Relaxed structures from a DFT study of Ni(CH3N(CH3)CH2CHN(CH3)CH3) adsorbed on Ni/Si-terminated NiSi(010) (axes b < a < c)

They can include metastable forms and reference structures, such as a clean host or a free molecule. Learned potentials proposed many of the starting structures, and made any amorphous part.

A slab (C6H15N2Ni41Si40), relaxed in rev-vdW-DF2 with the first 32 atoms held:
104
Lattice="11.2008 0 0 -5.6004 10.3126 0 0 0 25" pbc="T T F"
Ni 1.742 0.04 6
Ni 7.342 0.04 6
Si -0.473 0.931 6
Si 5.128 0.931 6
Ni 1.058 2.618 6
Ni 6.659 2.618 6
Si 3.273 3.509 6
Si 8.873 3.509 6
Ni 1.742 5.196 6
Ni 7.343 5.196 6
Si -0.473 6.087 6
Si 5.128 6.087 6
Ni 1.058 7.774 6
Ni 6.659 7.774 6
Si -2.328 8.666 6
Si 3.273 8.666 6
Si 2.328 1.647 7.682
Si 7.928 1.647 7.682
Ni -1.058 2.538 7.682
Ni 4.542 2.538 7.682
Si 0.473 4.225 7.682
Si 6.073 4.225 7.682
Ni -1.742 5.117 7.682
Ni 3.858 5.117 7.682
Si -3.273 6.803 7.682
Si 2.328 6.803 7.682
Ni -1.058 7.695 7.682
Ni 4.542 7.695 7.682
Si 0.473 9.382 7.682
Si 6.073 9.382 7.682
Ni -1.742 10.273 7.682
Ni 3.858 10.273 7.682
Si 5.167 0.895 9.315
Ni 1.031 2.619 9.338
Ni 6.661 2.627 9.327
Si 3.215 3.521 9.301
Si 8.848 3.537 9.319
Si 5.158 6.139 9.316
Ni 1.039 7.78 9.344
Ni 1.747 0.036 9.361
Ni 7.344 0.045 9.389
Si -0.489 0.936 9.372
Ni 1.704 5.218 9.417
Ni 7.358 5.222 9.36
Si -0.487 6.07 9.395
Ni 6.682 7.802 9.376
Si -2.309 8.636 9.376
Si 3.264 8.701 9.36
Ni 4.547 2.517 10.85
Ni 3.849 5.165 10.887
Si 2.401 1.674 10.983
Ni -1.17 2.56 10.981
Si 5.985 4.263 10.951
Ni 4.519 7.753 10.996
Ni -1.719 10.249 10.978
Ni 9.523 0.051 11.143
Si 7.848 1.646 11.068
Si 0.55 4.039 11.108
Ni -1.71 5.088 11.134
Si -3.255 6.768 11.068
Si 2.306 6.87 11.075
Ni -1.057 7.627 11.138
Si 0.493 9.275 11.103
Si 6.073 9.428 11.069
Ni 1.871 5.144 12.491
Ni 6.593 7.785 12.544
Ni 1.788 0.149 12.573
Ni 7.318 0.08 12.589
Si 5.159 0.851 12.628
Ni 6.409 2.707 12.572
Si 8.528 3.491 12.616
Ni 7.174 5.257 12.554
Si -2.491 8.664 12.6
Si -0.213 1.242 12.668
Si 5.042 6.058 12.691
Si 3.252 8.707 12.663
Ni 1.635 2.671 12.793
Si 3.725 3.624 12.756
Si -0.285 6.021 12.762
Ni 1.163 7.817 12.804
Ni -0.552 3.684 13.185
H -1.557 7.148 14.529
C -0.663 6.506 14.6
H 2.064 6.087 14.946
N 0.473 7.476 14.852
H -0.826 9.134 15.056
N -0.595 3.991 15.239
H 1.516 4.26 15.311
H 8.629 3.248 15.508
C 1.638 6.904 15.544
H 9.923 2.027 15.642
H 0.957 2.607 15.606
H -2.12 5.363 15.607
C -1.021 5.398 15.589
H 2.407 7.684 15.633
C 0.008 8.662 15.595
H 0.828 9.389 15.667
C 0.74 3.666 15.799
C -1.559 3.06 15.886
H -0.69 5.615 16.624
H 1.378 6.54 16.557
H -0.328 8.384 16.614
H 0.751 3.849 16.892
H -1.543 3.195 16.985

A slab (C6H15N2Ni41Si40), relaxed in rev-vdW-DF2 with the first 32 atoms held:
104
Lattice="11.2008 0 0 -5.6004 10.3126 0 0 0 25" pbc="T T F"
Ni 1.742 0.04 6
Ni 7.342 0.04 6
Si -0.473 0.931 6
Si 5.128 0.931 6
Ni 1.058 2.618 6
Ni 6.659 2.618 6
Si 3.273 3.509 6
Si 8.873 3.509 6
Ni 1.742 5.196 6
Ni 7.343 5.196 6
Si -0.473 6.087 6
Si 5.128 6.087 6
Ni 1.058 7.774 6
Ni 6.659 7.774 6
Si -2.328 8.666 6
Si 3.273 8.666 6
Si 2.328 1.647 7.682
Si 7.928 1.647 7.682
Ni -1.058 2.538 7.682
Ni 4.542 2.538 7.682
Si 0.473 4.225 7.682
Si 6.073 4.225 7.682
Ni -1.742 5.117 7.682
Ni 3.858 5.117 7.682
Si -3.273 6.803 7.682
Si 2.328 6.803 7.682
Ni -1.058 7.695 7.682
Ni 4.542 7.695 7.682
Si 0.473 9.382 7.682
Si 6.073 9.382 7.682
Ni -1.742 10.273 7.682
Ni 3.858 10.273 7.682
Si 5.169 0.931 9.307
Si 3.238 3.52 9.313
Si 5.141 6.114 9.341
Si -2.362 8.665 9.323
Ni 1.719 0.046 9.375
Ni 7.369 0.055 9.356
Si -0.506 0.948 9.392
Ni 1.032 2.623 9.36
Ni 6.681 2.633 9.357
Si 8.9 3.505 9.386
Ni 1.728 5.211 9.367
Ni 7.361 5.197 9.365
Si -0.476 6.07 9.371
Ni 1.057 7.784 9.362
Ni 6.651 7.795 9.366
Si 3.288 8.699 9.368
Ni 4.541 2.53 10.909
Ni -1.726 10.256 10.944
Si 2.399 1.659 10.964
Si 0.447 4.185 11.033
Si 6.016 4.252 10.996
Ni 3.851 5.132 10.963
Si -3.252 6.803 11.028
Si 2.328 6.794 11.032
Ni -1.076 7.697 10.987
Ni 4.522 7.726 11.042
Si 0.429 9.409 10.99
Si 7.901 1.624 11.065
Ni -1.736 5.105 11.094
Si 6.057 9.41 11.086
Ni 9.509 0.01 11.163
Ni -1.102 2.507 11.152
Ni 1.823 0.113 12.521
Ni 6.491 2.638 12.538
Ni 1.25 2.656 12.548
Ni 1.756 5.182 12.54
Ni 1.036 7.848 12.532
Ni 7.23 0.087 12.575
Si 8.554 3.483 12.641
Ni 7.24 5.276 12.556
Ni 6.668 7.801 12.559
Si 3.112 8.689 12.575
Si 5.066 0.868 12.7
Si 3.376 3.501 12.678
Si 5.116 6.085 12.681
Si -0.425 6.217 12.718
Si -2.384 8.638 12.669
Si -0.295 0.991 12.877
Ni -0.628 4.081 13.248
H 3.925 8.659 14.734
C 10.376 1.142 14.83
H 9.307 1.418 14.801
H -4.708 9.117 14.944
H 1.042 2.263 15.088
N -0.491 3.674 15.235
H 1.472 4.479 15.319
C 0.002 2.285 15.461
H 8.655 3.206 15.579
C 3.843 9.325 15.642
H 2.855 9.805 15.599
H 0.168 5.627 15.731
N 4.888 10.303 15.712
C 0.512 4.591 15.84
H -2.112 4.918 15.771
C -4.992 9.711 15.842
H 1.376 0.172 15.98
C -1.774 3.89 15.951
H 3.895 8.658 16.517
H 0.025 2.111 16.558
H 6.223 9.043 16.716
H 0.638 4.351 16.913
H -1.631 3.727 17.036

A slab (C6H15N2Ni41Si40), relaxed in rev-vdW-DF2 with the first 32 atoms held:
104
Lattice="11.2008 0 0 -5.6004 10.3126 0 0 0 25" pbc="T T F"
Ni 1.742 0.04 6
Ni 7.342 0.04 6
Si -0.473 0.931 6
Si 5.128 0.931 6
Ni 1.058 2.618 6
Ni 6.659 2.618 6
Si 3.273 3.509 6
Si 8.873 3.509 6
Ni 1.742 5.196 6
Ni 7.343 5.196 6
Si -0.473 6.087 6
Si 5.128 6.087 6
Ni 1.058 7.774 6
Ni 6.659 7.774 6
Si -2.328 8.666 6
Si 3.273 8.666 6
Si 2.328 1.647 7.682
Si 7.928 1.647 7.682
Ni -1.058 2.538 7.682
Ni 4.542 2.538 7.682
Si 0.473 4.225 7.682
Si 6.073 4.225 7.682
Ni -1.742 5.117 7.682
Ni 3.858 5.117 7.682
Si -3.273 6.803 7.682
Si 2.328 6.803 7.682
Ni -1.058 7.695 7.682
Ni 4.542 7.695 7.682
Si 0.473 9.382 7.682
Si 6.073 9.382 7.682
Ni -1.742 10.273 7.682
Ni 3.858 10.273 7.682
Si 5.201 0.918 9.283
Ni 6.682 2.65 9.337
Si 3.222 3.549 9.288
Si -2.346 8.624 9.342
Ni 1.721 0.028 9.37
Ni 7.377 0.035 9.356
Si -0.492 0.939 9.369
Ni 1.024 2.634 9.352
Si 8.889 3.535 9.364
Ni 1.725 5.226 9.373
Ni 7.353 5.218 9.357
Si -0.482 6.069 9.384
Si 5.106 6.148 9.369
Ni 1.066 7.77 9.387
Ni 6.654 7.79 9.386
Si 3.301 8.67 9.397
Ni 4.554 2.551 10.815
Si 2.432 1.676 10.909
Ni -1.718 10.239 10.867
Si 7.883 1.63 11.033
Si 6.01 4.282 10.972
Ni 3.85 5.146 10.996
Si -3.234 6.783 11.045
Si 0.41 9.373 10.991
Ni 9.475 0.006 11.114
Ni -1.117 2.532 11.077
Si 0.484 4.178 11.069
Ni -1.7 5.096 11.137
Si 2.31 6.795 11.094
Ni -1.056 7.642 11.07
Si 6.062 9.402 11.097
Ni 4.476 7.755 11.176
Ni 1.918 0.126 12.461
Ni 7.111 0.149 12.544
Ni 6.448 2.649 12.493
Ni 1.31 2.626 12.556
Si 8.533 3.472 12.596
Ni 1.813 5.131 12.603
Ni 7.231 5.263 12.565
Ni 6.676 7.789 12.556
Ni 1.061 7.865 12.607
Si 4.912 0.94 12.671
Si -0.277 1.004 12.66
Si 3.454 3.421 12.687
Si 5.12 6.077 12.716
Si -2.383 8.619 12.691
Si 3.126 8.866 12.743
Si -0.317 6.091 12.807
Ni -0.63 3.873 13.303
C 10.56 0.431 14.484
H 7.855 0.862 14.555
H -5.355 10.09 14.559
N 3.831 9.771 14.727
H 5.135 8.175 15.212
C 8.207 0.08 15.254
H 8.38 2.752 15.33
N -0.706 3.014 15.273
H 1.821 9.63 15.343
C -0.31 1.561 15.493
H 0.789 1.585 15.489
H 1.281 3.697 15.581
C 4.257 8.683 15.636
H 3.439 7.953 15.722
H -2.248 4.365 15.781
C 9.166 3.292 15.867
C 0.288 3.824 16.03
H 0.007 4.882 15.967
H 8.391 0.532 16.243
H -0.622 1.294 16.524
H 4.502 9.079 16.638
H 9.154 2.998 16.936
H 0.312 3.512 17.093

A slab (C6H15N2Ni41Si40), relaxed in rev-vdW-DF2 with the first 32 atoms held:
104
Lattice="11.2008 0 0 -5.6004 10.3126 0 0 0 25" pbc="T T F"
Ni 1.742 0.04 6
Ni 7.342 0.04 6
Si -0.473 0.931 6
Si 5.128 0.931 6
Ni 1.058 2.618 6
Ni 6.659 2.618 6
Si 3.273 3.509 6
Si 8.873 3.509 6
Ni 1.742 5.196 6
Ni 7.343 5.196 6
Si -0.473 6.087 6
Si 5.128 6.087 6
Ni 1.058 7.774 6
Ni 6.659 7.774 6
Si -2.328 8.666 6
Si 3.273 8.666 6
Si 2.328 1.647 7.682
Si 7.928 1.647 7.682
Ni -1.058 2.538 7.682
Ni 4.542 2.538 7.682
Si 0.473 4.225 7.682
Si 6.073 4.225 7.682
Ni -1.742 5.117 7.682
Ni 3.858 5.117 7.682
Si -3.273 6.803 7.682
Si 2.328 6.803 7.682
Ni -1.058 7.695 7.682
Ni 4.542 7.695 7.682
Si 0.473 9.382 7.682
Si 6.073 9.382 7.682
Ni -1.742 10.273 7.682
Ni 3.858 10.273 7.682
Ni 1.746 0.041 9.329
Ni 7.361 0.023 9.342
Si 5.197 0.921 9.289
Si -0.437 0.965 9.309
Si 3.225 3.565 9.296
Si -2.347 8.633 9.318
Ni 6.699 2.629 9.4
Ni 1.039 2.653 9.361
Si 8.902 3.485 9.416
Ni 1.717 5.228 9.38
Ni 7.37 5.197 9.37
Si -0.491 6.075 9.382
Si 5.122 6.142 9.363
Ni 1.059 7.791 9.387
Ni 6.666 7.786 9.357
Si 3.286 8.653 9.367
Ni 4.535 2.568 10.835
Ni -1.743 10.263 10.844
Si 2.391 1.67 10.947
Ni 3.968 10.287 10.932
Si 6.025 4.262 10.986
Ni 3.868 5.165 11.006
Si -3.221 6.794 11.032
Ni -1.045 7.708 11.001
Si 7.78 1.395 11.11
Si 0.448 4.197 11.071
Si 2.324 6.838 11.073
Ni 4.472 7.757 11.15
Si -5.064 9.354 11.054
Si 0.432 9.5 11.118
Ni -1.087 2.515 11.168
Ni -1.72 5.073 11.154
Ni 6.53 2.615 12.471
Ni 1.21 2.658 12.541
Ni 1.793 5.204 12.548
Ni 7.295 5.212 12.53
Ni 1.961 0.089 12.55
Si -0.162 0.876 12.631
Ni 6.707 7.784 12.569
Ni 1.028 7.869 12.578
Si 2.963 9.05 12.588
Si 4.66 1.108 12.679
Si 3.348 3.471 12.684
Si -0.334 6.101 12.662
Si 5.199 6.084 12.674
Si -2.338 8.563 12.702
Si 8.699 3.46 12.809
Ni 6.649 0.075 13.143
Ni 8.901 1.099 13.091
H -0.031 2.789 14.593
N 9.122 3.319 14.785
C 8.745 1.83 14.927
H -0.336 4.517 14.946
H 6.637 2.333 15.065
C -0.658 3.491 15.167
N 6.801 0.272 15.259
H 7.275 4.275 15.279
H -2.479 5.3 15.376
H 3.062 9.582 15.448
H 4.818 0.984 15.498
C 7.352 1.629 15.521
H 9.503 1.392 15.596
C 8.328 4.294 15.583
H -0.594 9.528 15.616
H 1.623 8.562 15.687
C 5.46 0.18 15.88
C 2.056 9.552 15.884
H -0.544 3.28 16.244
H 7.344 1.792 16.624
H 8.425 4.071 16.658
H 5.537 0.264 16.982
H 2.117 9.719 16.978

A slab (C6H15N2Ni41Si40), relaxed in rev-vdW-DF2 with the first 32 atoms held:
104
Lattice="11.2008 0 0 -5.6004 10.3126 0 0 0 25" pbc="T T F"
Ni 1.742 0.04 6
Ni 7.342 0.04 6
Si -0.473 0.931 6
Si 5.128 0.931 6
Ni 1.058 2.618 6
Ni 6.659 2.618 6
Si 3.273 3.509 6
Si 8.873 3.509 6
Ni 1.742 5.196 6
Ni 7.343 5.196 6
Si -0.473 6.087 6
Si 5.128 6.087 6
Ni 1.058 7.774 6
Ni 6.659 7.774 6
Si -2.328 8.666 6
Si 3.273 8.666 6
Si 2.328 1.647 7.682
Si 7.928 1.647 7.682
Ni -1.058 2.538 7.682
Ni 4.542 2.538 7.682
Si 0.473 4.225 7.682
Si 6.073 4.225 7.682
Ni -1.742 5.117 7.682
Ni 3.858 5.117 7.682
Si -3.273 6.803 7.682
Si 2.328 6.803 7.682
Ni -1.058 7.695 7.682
Ni 4.542 7.695 7.682
Si 0.473 9.382 7.682
Si 6.073 9.382 7.682
Ni -1.742 10.273 7.682
Ni 3.858 10.273 7.682
Ni 1.748 0.048 9.334
Ni 7.358 0.054 9.327
Si 5.143 0.956 9.343
Ni 6.646 7.769 9.339
Si -2.358 8.672 9.308
Si 3.248 8.66 9.331
Si -0.465 0.969 9.354
Ni 1.069 2.647 9.4
Ni 6.657 2.639 9.374
Si 3.294 3.523 9.378
Si 8.877 3.532 9.367
Ni 1.755 5.205 9.361
Ni 7.331 5.201 9.384
Si -0.468 6.072 9.362
Si 5.104 6.074 9.38
Ni 1.061 7.775 9.362
Ni -1.06 7.739 10.945
Si 2.381 1.601 11.001
Si 7.937 1.616 11.026
Si 0.436 4.279 11.042
Si -3.24 6.843 11.019
Ni 4.513 7.708 10.993
Si 0.501 9.402 11.006
Si 6.069 9.357 10.994
Ni -1.697 10.25 10.99
Ni 3.874 10.26 10.989
Ni -1.107 2.542 11.06
Ni 4.516 2.529 11.104
Si 6.04 4.224 11.06
Ni -1.735 5.132 11.083
Ni 3.853 5.12 11.14
Si 2.288 6.767 11.099
Ni 1.034 2.589 12.43
Ni 1.767 0.032 12.532
Ni 6.59 2.586 12.541
Ni 7.322 5.289 12.548
Ni 7.367 0.061 12.595
Si -0.373 0.834 12.624
Si 5.23 6.192 12.629
Ni 1.091 7.891 12.605
Ni 6.727 7.859 12.581
Si 5.201 0.803 12.7
Si 8.611 3.45 12.682
Si 3.108 3.511 12.683
Ni 1.641 5.216 12.749
Si -0.501 6.356 12.706
Si -2.3 8.643 12.74
Si 3.26 8.657 12.704
Ni -0.648 4.235 13.278
N 3.263 3.604 14.641
C 2.218 4.757 14.649
H 1.968 1.933 14.753
H 4.872 4.975 14.851
H 2.817 5.646 14.897
H 5.313 3.256 15.042
H 3.668 1.604 15.143
H 0.16 2.062 15.286
C 2.85 2.328 15.271
C 4.544 4.013 15.266
N -0.286 4.15 15.292
H 9.679 2.474 15.635
H -1.229 6.032 15.611
H -2.305 4.62 15.738
C 1.083 4.712 15.661
C -0.48 2.773 15.813
H 0.9 5.775 15.873
C -1.304 5 15.975
H 2.652 2.476 16.344
H 4.404 4.106 16.356
H 1.367 4.243 16.625
H -0.27 2.738 16.899
H -1.149 4.977 17.071
